Relaxed structures: Cmcm CaTi2O4(001) on R-3m HgIn(01-12)

5 cells of CaTi2O4(001) on 4 of HgIn(01-12), with [510] along [4-1-3-1]; the film is strained by −0.7% and −4.4% in the plane and +2.2% along its normal. The learned potential PET-MAD placed the film on the substrate, for up to three pairs of terminations. DFT then relaxed up to 6 Å on each side of the interface, with the rest of the substrate held and the rest of the film rigid, and the same atoms of each slab alone.

The interface (15 Ca, 20 Hg, 20 In, 60 O and 30 Ti atoms), relaxed in r2SCAN+rVV10:
145
Lattice="7.3399 4.8161 0 -7.3399 4.8161 0 0 0 43.2" pbc="T T F"
Hg -3.656 4.582 7.519
Hg 0.014 4.582 7.519
Hg 3.684 4.582 7.519
Hg 0.014 9.398 7.519
In -1.821 2.176 7.839
In 1.849 2.176 7.839
In -1.821 6.993 7.839
In 1.849 6.993 7.839
Hg -5.516 5.488 10.481
Hg -1.846 5.488 10.481
Hg 1.824 5.488 10.481
Hg 5.494 5.488 10.481
In -3.676 3.109 10.568
In -0.006 3.109 10.568
In 3.664 3.109 10.568
In -0.006 7.925 10.568
Hg 0 2.02 13.326
In -5.505 4.428 13.326
In -1.835 4.428 13.326
In 1.835 4.428 13.326
In 5.505 4.428 13.326
Hg -3.67 6.836 13.326
Hg 0 6.836 13.326
Hg 3.67 6.836 13.326
In 0.109 1.024 16.055
Hg 1.783 3.57 16.143
In -0.183 5.834 16.064
In 3.701 5.846 16.121
In -3.76 5.859 16.098
Hg -1.94 3.494 16.175
Hg 1.846 8.268 16.179
Hg -1.777 8.36 16.158
In 1.618 6.36 18.415
In -1.562 1.72 18.465
In -2.178 6.788 18.533
In 1.825 2.099 18.589
Hg -3.847 4.224 19.177
Hg -0.466 4.419 19.242
Hg 0.23 9.041 19.155
Hg 3.757 4.547 19.273
Ca -2.484 2.716 21.627
Ca -1.04 7.498 21.641
Ca 1.907 7.578 21.629
Ca 0.447 2.593 21.673
Ca 3.37 2.562 21.688
O -1.059 1.043 22.054
O -5.442 5.784 22.052
O -2.465 5.831 22.055
O 0.459 5.924 22.062
O 3.367 5.945 22.069
O -1.016 3.69 23.241
O 1.909 3.688 23.22
O 4.833 3.689 23.233
O -3.957 3.697 23.265
O 0.427 8.511 23.26
Ti 0.445 5.112 23.632
Ti 3.372 5.113 23.628
Ti -5.436 5.094 23.691
Ti -2.485 5.097 23.672
Ti 6.299 5.103 23.658
O 0.434 1.428 24.499
O -3.962 6.246 24.494
O -1.025 6.24 24.511
O 1.907 6.239 24.516
O 4.841 6.239 24.515
Ti -3.962 2.691 25.068
Ti -1.025 2.7 25.069
Ti 1.907 2.706 25.066
Ti -2.5 7.519 25.068
Ti 0.435 7.51 25.069
O -5.434 4.049 25.485
O -2.494 4.051 25.481
O 0.441 4.055 25.469
O 3.374 4.055 25.467
O -1.032 8.869 25.477
Ca 0.439 0.332 26.916
O -1.029 2.109 26.917
O 1.907 2.109 26.917
Ca -3.965 5.148 26.916
Ca -1.029 5.148 26.916
Ca 1.907 5.148 26.916
Ca 4.843 5.148 26.916
O -2.497 6.925 26.917
O 0.439 6.925 26.917
O 3.375 6.925 26.917
O -5.433 4.102 28.39
O -2.497 4.102 28.39
O 0.439 4.102 28.39
O 3.375 4.102 28.39
O -1.029 8.918 28.39
Ti -3.964 2.694 28.796
Ti -1.028 2.694 28.796
Ti 1.908 2.694 28.796
Ti -2.496 7.51 28.796
Ti 0.44 7.51 28.796
O 0.437 1.481 29.482
O -3.967 6.297 29.482
O -1.031 6.297 29.482
O 1.905 6.297 29.482
O 4.841 6.297 29.482
Ti -5.438 5.085 30.162
Ti -2.502 5.085 30.162
Ti 0.434 5.085 30.162
Ti 3.37 5.085 30.162
Ti 6.306 5.085 30.162
O -3.969 3.675 30.569
O -1.033 3.675 30.569
O 1.903 3.675 30.569
O 4.839 3.675 30.569
O 0.435 8.491 30.569
O -1.035 0.843 32.027
Ca -2.5 2.6 31.991
Ca 0.437 2.6 31.991
Ca 3.372 2.6 31.991
O -5.439 5.659 32.027
O -2.503 5.659 32.027
O 0.433 5.659 32.027
O 3.369 5.659 32.027
Ca -1.032 7.416 31.991
Ca 1.904 7.416 31.991
O -3.969 3.709 33.401
O -1.033 3.709 33.401
O 1.903 3.709 33.401
O 4.839 3.709 33.401
O 0.435 8.525 33.401
Ti -5.438 5.115 33.951
Ti -2.503 5.115 33.951
Ti 0.433 5.115 33.951
Ti 3.369 5.115 33.951
Ti 6.305 5.115 33.951
O 0.436 1.545 34.553
O -3.968 6.361 34.553
O -1.032 6.361 34.553
O 1.904 6.361 34.553
O 4.84 6.361 34.553
Ti -3.966 2.837 35.047
Ti -1.03 2.837 35.047
Ti 1.906 2.837 35.047
Ti -2.498 7.653 35.047
Ti 0.438 7.653 35.047
O -5.435 3.995 35.639
O -2.499 3.995 35.639
O 0.437 3.995 35.639
O 3.373 3.995 35.639
O -1.031 8.811 35.639

The strained slab of Cmcm CaTi2O4(001) alone (15 Ca, 60 O and 30 Ti atoms), relaxed in r2SCAN+rVV10:
105
Lattice="7.3399 4.8161 0 -7.3399 4.8161 0 0 0 26.88" pbc="T T F"
Ca -2.502 2.613 6.466
Ca 0.434 2.613 6.466
Ca 3.37 2.613 6.466
Ca -1.034 7.429 6.466
Ca 1.902 7.429 6.466
O -1.034 1.007 6.654
O -5.438 5.823 6.654
O -2.502 5.823 6.654
O 0.434 5.823 6.654
O 3.37 5.823 6.654
O -3.97 3.692 7.894
O -1.034 3.692 7.894
O 1.902 3.692 7.894
O 4.838 3.692 7.894
O 0.434 8.508 7.894
Ti -5.438 5.108 8.328
Ti -2.502 5.108 8.328
Ti 0.434 5.107 8.328
Ti 3.37 5.108 8.328
Ti 6.306 5.107 8.328
O 0.434 1.458 9.114
O -3.97 6.274 9.114
O -1.034 6.274 9.114
O 1.902 6.274 9.114
O 4.838 6.274 9.114
Ti -3.97 2.701 9.74
Ti -1.034 2.701 9.74
Ti 1.902 2.701 9.74
Ti -2.502 7.517 9.74
Ti 0.434 7.517 9.74
O -5.438 4.077 10.128
O -2.502 4.077 10.128
O 0.434 4.077 10.128
O 3.37 4.077 10.128
O -1.034 8.893 10.128
Ca 0.434 0.339 11.586
O -1.034 2.117 11.588
O 1.902 2.117 11.588
Ca -3.97 5.155 11.586
Ca -1.034 5.155 11.586
Ca 1.902 5.155 11.586
Ca 4.838 5.155 11.586
O -2.502 6.933 11.588
O 0.434 6.933 11.588
O 3.37 6.933 11.588
O -5.438 4.11 13.061
O -2.502 4.11 13.061
O 0.434 4.11 13.061
O 3.37 4.11 13.061
O -1.034 8.926 13.061
Ti -3.969 2.701 13.466
Ti -1.033 2.701 13.466
Ti 1.903 2.701 13.466
Ti -2.501 7.517 13.466
Ti 0.435 7.517 13.466
O 0.432 1.489 14.153
O -3.972 6.305 14.153
O -1.036 6.305 14.153
O 1.9 6.305 14.153
O 4.836 6.305 14.153
Ti -5.443 5.093 14.833
Ti -2.507 5.093 14.833
Ti 0.429 5.093 14.833
Ti 3.365 5.093 14.833
Ti 6.301 5.093 14.833
O -3.974 3.682 15.24
O -1.038 3.682 15.24
O 1.898 3.682 15.24
O 4.834 3.682 15.24
O 0.43 8.498 15.24
O -1.04 0.851 16.698
Ca -2.505 2.608 16.661
Ca 0.431 2.608 16.661
Ca 3.367 2.608 16.661
O -5.444 5.667 16.698
O -2.508 5.667 16.698
O 0.428 5.667 16.698
O 3.364 5.667 16.698
Ca -1.037 7.424 16.661
Ca 1.899 7.424 16.661
O -3.974 3.717 18.072
O -1.038 3.717 18.072
O 1.898 3.717 18.072
O 4.834 3.717 18.072
O 0.43 8.533 18.072
Ti -5.444 5.123 18.622
Ti -2.508 5.123 18.622
Ti 0.428 5.123 18.622
Ti 3.364 5.123 18.622
Ti 6.3 5.123 18.622
O 0.431 1.553 19.224
O -3.973 6.369 19.224
O -1.037 6.369 19.224
O 1.899 6.369 19.224
O 4.835 6.369 19.224
Ti -3.971 2.845 19.718
Ti -1.035 2.845 19.718
Ti 1.901 2.845 19.718
Ti -2.503 7.661 19.718
Ti 0.433 7.661 19.718
O -5.44 4.003 20.31
O -2.504 4.003 20.31
O 0.432 4.003 20.31
O 3.368 4.003 20.31
O -1.036 8.819 20.31

The interface (15 Ca, 20 Hg, 20 In, 60 O and 30 Ti atoms), relaxed in r2SCAN+rVV10:
145
Lattice="7.3399 4.8161 0 -7.3399 4.8161 0 0 0 40.96" pbc="T T F"
Hg -3.656 4.582 6.756
Hg 0.014 4.582 6.756
Hg 3.684 4.582 6.756
Hg 0.014 9.398 6.756
In -1.821 2.176 7.076
In 1.849 2.176 7.076
In -1.821 6.993 7.076
In 1.849 6.993 7.076
Hg -5.516 5.488 9.718
Hg -1.846 5.488 9.718
Hg 1.824 5.488 9.718
Hg 5.494 5.488 9.718
In -3.676 3.109 9.805
In -0.006 3.109 9.805
In 3.664 3.109 9.805
In -0.006 7.925 9.805
Hg 0 2.02 12.563
In -5.505 4.428 12.563
In -1.835 4.428 12.563
In 1.835 4.428 12.563
In 5.505 4.428 12.563
Hg -3.67 6.836 12.563
Hg 0 6.836 12.563
Hg 3.67 6.836 12.563
Hg -1.824 3.383 15.296
Hg 1.841 3.407 15.331
In -3.644 5.752 15.35
Hg -1.823 8.248 15.348
Hg 1.851 8.218 15.325
In 0.033 0.936 15.419
In 0.001 5.75 15.358
In 3.669 5.753 15.429
In 1.869 2.011 17.924
In -1.809 6.793 17.872
In 1.851 6.842 17.936
In -1.81 2.078 17.956
Hg -3.671 4.479 18.202
Hg 0.056 4.48 18.216
Hg 3.732 4.507 18.326
Hg -0.029 9.321 18.315
O -1.87 2.031 20.433
O 1.071 2.014 20.456
O -3.336 6.823 20.469
O -0.404 6.823 20.469
O 2.526 6.835 20.451
Ti -1.873 8.173 20.705
Ti -3.354 3.336 20.816
Ti -0.382 3.335 20.814
Ti 2.561 3.346 20.761
Ti 1.034 8.163 20.774
O -4.821 4.54 21.572
O -1.869 4.536 21.559
O 1.081 4.541 21.578
O 4.012 4.548 21.615
O 6.922 4.548 21.612
Ti 1.072 1.017 22.114
Ti -3.333 5.838 22.1
Ti -0.409 5.838 22.102
Ti 2.527 5.833 22.115
Ti 5.469 5.832 22.124
O -1.871 7.213 22.549
O -3.34 2.392 22.585
O -0.402 2.391 22.586
O 2.535 2.394 22.565
O 1.063 7.21 22.57
Ca -4.811 3.492 23.984
Ca -1.871 3.495 23.99
Ca 1.07 3.492 23.982
Ca 4.005 3.486 23.966
O -6.273 5.259 24.036
O -3.338 5.259 24.033
O -0.404 5.259 24.033
O 2.532 5.26 24.036
O 5.469 5.263 24.037
Ca -0.408 8.303 23.968
O -3.339 2.451 25.466
O -0.403 2.451 25.466
O 2.533 2.451 25.466
O -1.871 7.267 25.466
O 1.065 7.267 25.466
Ti 1.063 1.043 25.874
Ti -3.341 5.859 25.874
Ti -0.405 5.859 25.874
Ti 2.531 5.859 25.874
Ti 5.467 5.859 25.874
O -4.805 4.646 26.554
O -1.869 4.646 26.554
O 1.067 4.646 26.554
O 4.003 4.646 26.554
O 6.939 4.646 26.554
Ti -3.335 3.435 27.24
Ti -0.399 3.435 27.24
Ti 2.537 3.435 27.24
Ti -1.867 8.251 27.24
Ti 1.069 8.251 27.24
O -1.867 2.025 27.646
O 1.069 2.025 27.646
O -3.335 6.841 27.646
O -0.399 6.841 27.646
O 2.537 6.841 27.646
Ca -0.399 0.979 29.118
O -3.335 4.018 29.12
O -0.399 4.018 29.12
O 2.537 4.018 29.12
O 5.473 4.018 29.12
Ca -4.803 5.795 29.118
Ca -1.867 5.795 29.118
Ca 1.069 5.795 29.118
Ca 4.005 5.795 29.118
O 1.069 8.834 29.12
O -1.866 2.046 30.578
O 1.07 2.046 30.578
O -3.334 6.862 30.578
O -0.398 6.862 30.578
O 2.538 6.862 30.578
Ti -3.333 3.432 30.961
Ti -0.397 3.432 30.961
Ti 2.539 3.432 30.961
Ti -1.865 8.248 30.961
Ti 1.071 8.248 30.961
O -4.803 4.655 31.615
O -1.867 4.655 31.615
O 1.069 4.655 31.615
O 4.005 4.655 31.615
O 6.941 4.655 31.615
Ti 1.068 1.021 32.368
Ti -3.336 5.837 32.368
Ti -0.4 5.837 32.368
Ti 2.536 5.837 32.368
Ti 5.472 5.837 32.368
O -3.337 2.442 32.791
O -0.401 2.442 32.791
O 2.535 2.442 32.791
O -1.869 7.258 32.791
O 1.067 7.258 32.791
Ca -4.802 3.564 34.146
Ca -1.866 3.564 34.146
Ca 1.07 3.564 34.146
Ca 4.006 3.564 34.146
O -6.272 5.163 34.077
O -3.336 5.163 34.077
O -0.4 5.163 34.077
O 2.536 5.163 34.077
O 5.472 5.163 34.077
Ca -0.398 8.38 34.146

The strained slab of Cmcm CaTi2O4(001) alone (15 Ca, 60 O and 30 Ti atoms), relaxed in r2SCAN+rVV10:
105
Lattice="7.3399 4.8161 0 -7.3399 4.8161 0 0 0 26.88" pbc="T T F"
O -1.87 2.105 6.516
O 1.066 2.105 6.516
O -3.338 6.921 6.516
O -0.402 6.921 6.517
O 2.534 6.921 6.516
Ti -3.338 3.244 7.113
Ti -0.402 3.245 7.114
Ti 2.534 3.244 7.113
Ti -1.87 8.061 7.114
Ti 1.066 8.061 7.114
O -4.806 4.543 7.654
O -1.87 4.543 7.654
O 1.066 4.543 7.655
O 4.002 4.543 7.654
O -0.402 9.359 7.655
Ti 1.067 0.987 8.251
Ti -3.338 5.803 8.251
Ti -0.402 5.803 8.251
Ti 2.534 5.803 8.251
Ti 5.47 5.803 8.251
O -3.338 2.384 8.796
O -0.402 2.384 8.796
O 2.534 2.384 8.796
O -1.87 7.2 8.796
O 1.066 7.2 8.796
Ca -4.806 3.485 10.208
Ca -1.87 3.485 10.208
Ca 1.066 3.485 10.208
Ca 4.002 3.485 10.208
O -6.274 5.239 10.172
O -3.338 5.239 10.172
O -0.402 5.239 10.172
O 2.534 5.239 10.172
O 5.47 5.239 10.172
Ca -0.402 8.301 10.208
O -3.338 2.416 11.635
O -0.402 2.416 11.635
O 2.534 2.416 11.635
O -1.87 7.233 11.635
O 1.066 7.233 11.635
Ti 1.064 1.008 12.042
Ti -3.34 5.824 12.042
Ti -0.404 5.824 12.042
Ti 2.532 5.824 12.042
Ti 5.468 5.824 12.042
O -4.804 4.611 12.722
O -1.868 4.611 12.722
O 1.068 4.611 12.722
O 4.004 4.611 12.722
O 6.94 4.611 12.722
Ti -3.334 3.4 13.408
Ti -0.398 3.4 13.408
Ti 2.538 3.4 13.408
Ti -1.866 8.216 13.408
Ti 1.07 8.216 13.408
O -1.866 1.99 13.815
O 1.07 1.99 13.815
O -3.334 6.806 13.815
O -0.398 6.806 13.815
O 2.538 6.806 13.815
Ca -0.398 0.944 15.287
O -3.334 3.983 15.288
O -0.398 3.983 15.288
O 2.538 3.983 15.288
O 5.474 3.983 15.288
Ca -4.802 5.761 15.287
Ca -1.866 5.761 15.287
Ca 1.07 5.761 15.287
Ca 4.006 5.761 15.287
O 1.07 8.799 15.288
O -1.865 2.011 16.747
O 1.071 2.011 16.747
O -3.333 6.827 16.747
O -0.397 6.827 16.747
O 2.539 6.827 16.747
Ti -3.332 3.397 17.13
Ti -0.396 3.397 17.13
Ti 2.54 3.397 17.13
Ti -1.864 8.213 17.13
Ti 1.072 8.213 17.13
O -4.802 4.62 17.783
O -1.866 4.62 17.783
O 1.07 4.62 17.783
O 4.006 4.62 17.783
O 6.942 4.62 17.783
Ti 1.069 0.986 18.537
Ti -3.335 5.802 18.537
Ti -0.399 5.802 18.537
Ti 2.537 5.802 18.537
Ti 5.473 5.802 18.537
O -3.336 2.407 18.96
O -0.4 2.407 18.96
O 2.536 2.407 18.96
O -1.868 7.223 18.96
O 1.068 7.223 18.96
O -6.271 5.129 20.246
O -3.335 5.129 20.246
O -0.399 5.129 20.246
O 2.537 5.129 20.246
O 5.473 5.129 20.246
Ca -4.801 3.529 20.315
Ca -1.865 3.529 20.315
Ca 1.071 3.529 20.315
Ca 4.007 3.529 20.315
Ca -0.397 8.345 20.315
